Relaxed structures from a DFT study of a free-standing (001) film of 6 cation layers cut from polar orthorhombic (Pca21) Hf0.5Zr0.5O2; polar axis c, Hf and Zr in alternate planes, 1×2 cell, with 2 × (OH⁻ added on the positive face and H⁺ added on the negative face), doped with 2 Y for Hf and 1 O vacancy per 53 Å² cell

They can include metastable forms, forms that only their symmetry keeps from distorting, and reference structures, such as a clean host or a free molecule. Many lattices were held, and may come from another functional. Learned potentials proposed many of the starting structures, and made any amorphous part.

A film (4 H, 10 Hf, 49 O, 2 Y and 12 Zr atoms), relaxed in r2SCAN+rVV10:
77
Lattice="5.0381 0 0 -0.0032 10.4978 0 0 0 30.8" pbc="T T F"
H 4.242 5.841 6.984
H 1.352 2.303 7.722
O 2.077 1.626 7.769
O 4.363 6.227 7.852
O 1.133 8.658 8.242
O 0.142 3.402 8.269
O 4.363 0.357 8.572
Y 4.016 8.156 8.936
Zr 3.738 2.309 8.995
Zr 1.249 10.451 8.989
Y 1.011 5.29 9.13
O 2.709 3.902 10.05
O 2.497 6.627 10.136
O 2.293 1.265 10.339
O 2.693 9.285 10.267
O 4.95 6.93 10.536
O 0.238 9.63 10.767
O 4.708 1.872 10.85
O 0.314 4.463 11.002
Hf 3.635 5.436 11.43
Zr 1.449 8.03 11.396
Hf 3.674 0.172 11.516
Zr 1.399 2.785 11.495
O 2.763 3.995 12.712
O 2.343 6.596 12.71
O 2.335 1.341 12.812
O 2.755 9.23 12.773
O 4.698 5.929 13.288
O 0.406 8.521 13.343
O 4.711 0.64 13.353
O 0.444 3.249 13.439
Zr 3.734 2.415 14.027
Hf 1.351 5.055 13.985
Zr 3.724 7.682 14.005
Hf 1.368 10.277 14.034
O 2.34 1.173 15.308
O 2.763 3.845 15.304
O 2.324 6.435 15.263
O 2.729 9.081 15.307
O 0.385 4.558 15.838
O 4.685 1.877 15.872
O 4.664 7.15 15.864
O 0.364 9.784 15.907
Zr 1.356 2.747 16.507
Hf 3.702 5.382 16.525
Zr 1.351 7.999 16.531
Hf 3.681 0.154 16.577
O 2.326 1.374 17.839
O 2.349 6.604 17.798
O 2.721 9.244 17.825
O 2.771 4.014 17.939
O 0.361 3.242 18.25
O 4.741 5.966 18.305
O 0.365 8.542 18.434
O 4.644 0.704 18.466
Hf 1.318 5.015 19.038
Zr 3.703 7.642 19.046
Hf 1.32 10.332 19.041
Zr 3.729 2.486 19.208
O 2.245 1.125 20.339
O 2.293 6.432 20.325
O 2.648 9.055 20.285
O 4.942 4.251 20.371
O 2.431 3.851 20.687
O 0.183 9.642 21.042
O 4.573 1.765 21.094
O 4.705 6.968 21.077
Hf 3.416 0.024 21.58
Hf 3.722 5.301 21.609
Zr 1.443 8.017 21.585
Zr 0.912 2.956 21.806
O 2.487 9.239 22.81
O 2.255 1.619 22.882
O 4.828 4.177 22.897
O 2.271 6.309 22.862
H 2.132 1.334 23.793
H 2.329 6.401 23.816

A film (4 H, 10 Hf, 49 O, 2 Y and 12 Zr atoms), relaxed in r2SCAN+rVV10:
77
Lattice="5.0381 0 0 -0.0032 10.4978 0 0 0 30.4" pbc="T T F"
H 3.492 0.154 6.99
O 2.928 0.88 7.304
O 2.856 4.696 7.293
H 3.576 5.365 7.319
O 4.828 9.298 7.639
O 0.685 3.18 8.03
O 4.843 6.335 8.062
Y 3.597 2.745 8.332
Y 1.119 0.26 8.575
Zr 1.229 5.038 8.57
Zr 4.082 8.044 8.91
O 2.363 6.652 9.68
O 2.569 9.312 9.673
O 2.423 1.459 9.889
O 2.663 4.02 9.89
O 4.889 1.654 10.117
O 0.1 9.521 10.267
O 0.257 4.519 10.458
O 4.698 7.151 10.719
Hf 3.642 0.257 11.02
Zr 1.33 2.808 11.041
Hf 3.607 5.431 11.093
Zr 1.442 8.075 11.076
O 2.272 6.594 12.33
O 2.737 9.269 12.293
O 2.32 1.361 12.367
O 2.727 3.996 12.388
O 4.721 0.696 12.82
O 0.381 3.279 12.961
O 4.625 5.872 13.039
O 0.429 8.563 13.025
Zr 3.695 2.445 13.613
Hf 1.332 5.053 13.628
Zr 3.725 7.686 13.581
Hf 1.355 10.334 13.615
O 2.341 1.201 14.889
O 2.74 3.858 14.936
O 2.306 6.471 14.866
O 2.744 9.12 14.86
O 4.694 1.888 15.427
O 0.374 4.562 15.473
O 4.643 7.192 15.479
O 0.377 9.835 15.502
Zr 1.344 2.757 16.129
Hf 3.688 5.416 16.123
Zr 1.349 8.035 16.099
Hf 3.68 0.175 16.163
O 2.329 1.389 17.428
O 2.331 6.629 17.39
O 2.715 9.263 17.4
O 2.767 4.037 17.552
O 0.36 3.252 17.867
O 4.725 5.982 17.907
O 0.358 8.565 18.016
O 4.642 0.729 18.051
Hf 1.309 5.041 18.637
Zr 3.697 7.665 18.63
Hf 1.312 10.348 18.626
Zr 3.718 2.51 18.813
O 2.243 1.145 19.923
O 2.287 6.455 19.919
O 2.643 9.076 19.869
O 4.934 4.278 19.973
O 2.422 3.875 20.294
O 0.179 9.668 20.623
O 4.567 1.789 20.694
O 4.698 6.995 20.671
Hf 3.411 0.047 21.166
Hf 3.712 5.329 21.207
Zr 1.436 8.041 21.172
Zr 0.9 2.986 21.41
O 2.48 9.264 22.396
O 2.244 1.639 22.471
O 4.815 4.206 22.499
O 2.261 6.34 22.457
H 2.116 1.34 23.376
H 2.326 6.444 23.41
